Relaxed crystal structures

GeTeSe (P21/m), relaxed in vdW-DF-cx:
{"group": "P2_1/m", "cell": {"a": 6.055, "b": 3.899, "c": 6.83, "beta": 104.44}, "sites": [["Ge", "2e", 0.0043, 0.25, 0.2119], ["Te", "2e", 0.6809, 0.25, 0.5181], ["Se", "2e", 0.2514, 0.25, 0.9576]]}

HfGeS3 (Pnma), relaxed in vdW-DF-cx:
{"group": "Pnma", "cell": {"a": 9.218, "b": 3.591, "c": 13.375}, "sites": [["Hf", "4c", 0.1597, 0.25, 0.0471], ["Ge", "4c", 0.4401, 0.75, 0.1589], ["S", "4c", 0.9893, 0.75, 0.1129], ["S", "4c", 0.332, 0.75, 0.9871], ["S", "4c", 0.2799, 0.25, 0.2154]]}

GeReS3 (P21/c), relaxed in vdW-DF-cx:
{"group": "P2_1/c", "cell": {"a": 6.57, "b": 14.254, "c": 8.045, "beta": 89.72}, "sites": [["Re", "4e", 0.904, 0.0437, 0.1263], ["Re", "4e", 0.344, 0.0421, 0.1138], ["Ge", "4e", 0.1296, 0.1632, 0.4762], ["Ge", "4e", 0.6189, 0.1568, 0.4583], ["S", "4e", 0.1179, 0.1184, 0.931], ["S", "4e", 0.6293, 0.1141, -0.0334], ["S", "4e", 0.1312, 1.003, 0.3432], ["S", "4e", 0.6191, 1.0065, 0.312], ["S", "4e", 0.8842, 0.1974, 0.2675], ["S", "4e", 0.3659, 0.1982, 0.2574]]}

GeReS3 (P21/c), relaxed in r2SCAN:
{"group": "P2_1/c", "cell": {"a": 6.581, "b": 15.074, "c": 8.412, "beta": 89.86}, "sites": [["Re", "4e", 0.9038, 0.0431, 0.1183], ["Re", "4e", 0.3425, 0.0415, 0.1083], ["Ge", "4e", 0.1291, 0.1597, 0.4455], ["Ge", "4e", 0.6201, 0.1531, 0.4286], ["S", "4e", 0.1172, 0.1103, 0.9291], ["S", "4e", 0.6285, 0.106, 0.9622], ["S", "4e", 0.1298, 0.0081, 0.3294], ["S", "4e", 0.6198, 0.0106, 0.2998], ["S", "4e", 0.884, 0.1914, 0.2498], ["S", "4e", 0.366, 0.1921, 0.2422]]}

GeReSeS2 (P21/c), relaxed in vdW-DF-cx:
{"group": "P2_1/c", "cell": {"a": 6.669, "b": 14.736, "c": 7.985, "beta": 89.71}, "sites": [["Re", "4e", 0.9041, 0.0436, 0.125], ["Re", "4e", 0.3434, 0.0418, 0.1117], ["Ge", "4e", 0.1321, 0.1576, 0.4896], ["Ge", "4e", 0.6171, 0.1512, 0.4704], ["S", "4e", 0.1175, 0.1135, 0.9272], ["S", "4e", 0.6294, 0.1097, 0.9644], ["S", "4e", 0.1316, 0.0069, 0.343], ["S", "4e", 0.6186, 0.0104, 0.3108], ["Se", "4e", 0.8833, 0.2029, 0.2692], ["Se", "4e", 0.3674, 0.2042, 0.2553]]}

PtGeS3 (Pnma), relaxed in vdW-DF-cx:
{"group": "Pnma", "cell": {"a": 8.331, "b": 3.588, "c": 12.736}, "sites": [["Pt", "4c", 0.1673, 0.25, 0.0519], ["Ge", "4c", 0.4965, 0.75, 0.1718], ["S", "4c", 0.9945, 0.75, 0.1043], ["S", "4c", 0.3376, 0.75, -0.0007], ["S", "4c", 0.3068, 0.25, 0.2147]]}

GeTcS3 (P21/c), relaxed in vdW-DF-cx:
{"group": "P2_1/c", "cell": {"a": 6.583, "b": 14.059, "c": 7.998, "beta": 89.7}, "sites": [["Tc", "4e", 0.9036, 0.0435, 0.1271], ["Tc", "4e", 0.3437, 0.0416, 0.1146], ["Ge", "4e", 0.1294, 0.1634, 0.4784], ["Ge", "4e", 0.6188, 0.1566, 0.4615], ["S", "4e", 0.118, 0.1187, 0.9346], ["S", "4e", 0.6296, 0.1145, 0.9686], ["S", "4e", 0.1311, 0.0017, 0.3432], ["S", "4e", 0.6188, 0.0047, 0.3135], ["S", "4e", 0.8833, 0.1991, 0.2704], ["S", "4e", 0.3672, 0.2002, 0.2602]]}

GeReTeS2 (P21/c), relaxed in vdW-DF-cx:
{"group": "P2_1/c", "cell": {"a": 6.787, "b": 14.021, "c": 9.121, "beta": 89.66}, "sites": [["Re", "4e", 0.9066, 0.0418, 0.1141], ["Re", "4e", 0.3396, 0.04, 0.1005], ["Ge", "4e", 0.1309, 0.1748, 0.4353], ["Ge", "4e", 0.6185, 0.1686, 0.4202], ["S", "4e", 0.1163, 0.121, 0.947], ["S", "4e", 0.6295, 0.1138, 0.9859], ["Te", "4e", 0.1314, 0.9811, 0.3342], ["Te", "4e", 0.618, 0.9841, 0.3099], ["S", "4e", 0.8863, 0.1959, 0.2504], ["S", "4e", 0.365, 0.1964, 0.2407]]}

GeReS3 (P1), relaxed in vdW-DF-cx:
{"group": "P1", "cell": {"a": 6.224, "b": 17.179, "c": 11.819, "alpha": 98.13, "beta": 83.64, "gamma": 79.5}, "sites": [["Re", "1a", 0.873, 0.0718, 0], ["Re", "1a", 0.2045, 0.4053, -0.002], ["Re", "1a", 0.5396, 0.7385, -0.0023], ["Re", "1a", 0.1366, 0.9291, -0.0026], ["Re", "1a", 0.4679, 0.2625, -0.0048], ["Re", "1a", 0.801, 0.5961, -0.0032], ["Re", "1a", 0.3181, 0.0642, 0.0032], ["Re", "1a", 0.6498, 0.3972, 0.0009], ["Re", "1a", 0.9844, 0.7307, 0.0009], ["Re", "1a", 0.6911, 0.9372, -0.0059], ["Re", "1a", 0.0224, 0.2704, -0.0069], ["Re", "1a", 0.3569, 0.6036, -0.0068], ["S", "1a", 0.0711, 0.0373, 0.1512], ["S", "1a", 0.4006, 0.3706, 0.1486], ["S", "1a", 0.7356, 0.7051, 0.1494], ["S", "1a", 0.9409, 0.9635, 0.8467], ["S", "1a", 0.2693, 0.2968, 0.8443], ["S", "1a", 0.6047, 0.6298, 0.8449], ["S", "1a", 0.5811, 0.0506, 0.1366], ["S", "1a", 0.9123, 0.3837, 0.1346], ["S", "1a", 0.2484, 0.717, 0.1336], ["S", "1a", 0.4282, 0.9516, 0.861], ["S", "1a", 0.7602, 0.2835, 0.859], ["S", "1a", 0.0928, 0.6168, 0.8605], ["S", "1a", 0.1007, 0.1323, 0.8805], ["S", "1a", 0.4333, 0.4655, 0.8784], ["S", "1a", 0.7675, 0.7991, 0.8782], ["S", "1a", 0.908, 0.8684, 0.1162], ["S", "1a", 0.2401, 0.2026, 0.1158], ["S", "1a", 0.5736, 0.5354, 0.1162], ["S", "1a", 0.5816, 0.1236, 0.8932], ["S", "1a", 0.9127, 0.4578, 0.8927], ["S", "1a", 0.2479, 0.7908, 0.8919], ["S", "1a", 0.4285, 0.8766, 0.1023], ["S", "1a", 0.7591, 0.2106, 0.1026], ["S", "1a", 0.0928, 0.5438, 0.1026], ["Ge", "1a", -0.1607, -0.0007, 0.6013], ["Ge", "1a", 0.2002, 0.163, 0.6047], ["Ge", "1a", 0.5657, 0.3293, 0.6087], ["Ge", "1a", -0.0928, 0.4932, 0.6135], ["Ge", "1a", 0.2148, 0.6635, 0.6049], ["Ge", "1a", 0.5151, 0.828, 0.6025], ["Ge", "1a", 0.4, -0.0274, 0.3857], ["Ge", "1a", 0.7548, 0.1418, 0.3899], ["Ge", "1a", 0.1211, 0.305, 0.3903], ["Ge", "1a", 0.4643, 0.4714, 0.3939], ["Ge", "1a", 0.7818, 0.6307, 0.3854], ["Ge", "1a", 0.0694, 0.8063, 0.3903], ["S", "1a", 0.2445, 0.0152, 0.5862], ["S", "1a", 0.6103, 0.1808, 0.5902], ["S", "1a", -0.028, 0.3456, 0.5915], ["S", "1a", 0.302, 0.5144, 0.5913], ["S", "1a", 0.6066, 0.681, 0.5812], ["S", "1a", -0.0946, 0.8499, 0.5883], ["S", "1a", 0.7921, -0.0046, 0.4022], ["S", "1a", 0.1591, 0.161, 0.4053], ["S", "1a", 0.5166, 0.3268, 0.4096], ["S", "1a", 0.8534, 0.4904, 0.4144], ["S", "1a", 0.1541, 0.6603, 0.4065], ["S", "1a", 0.4567, 0.8285, 0.4036]]}
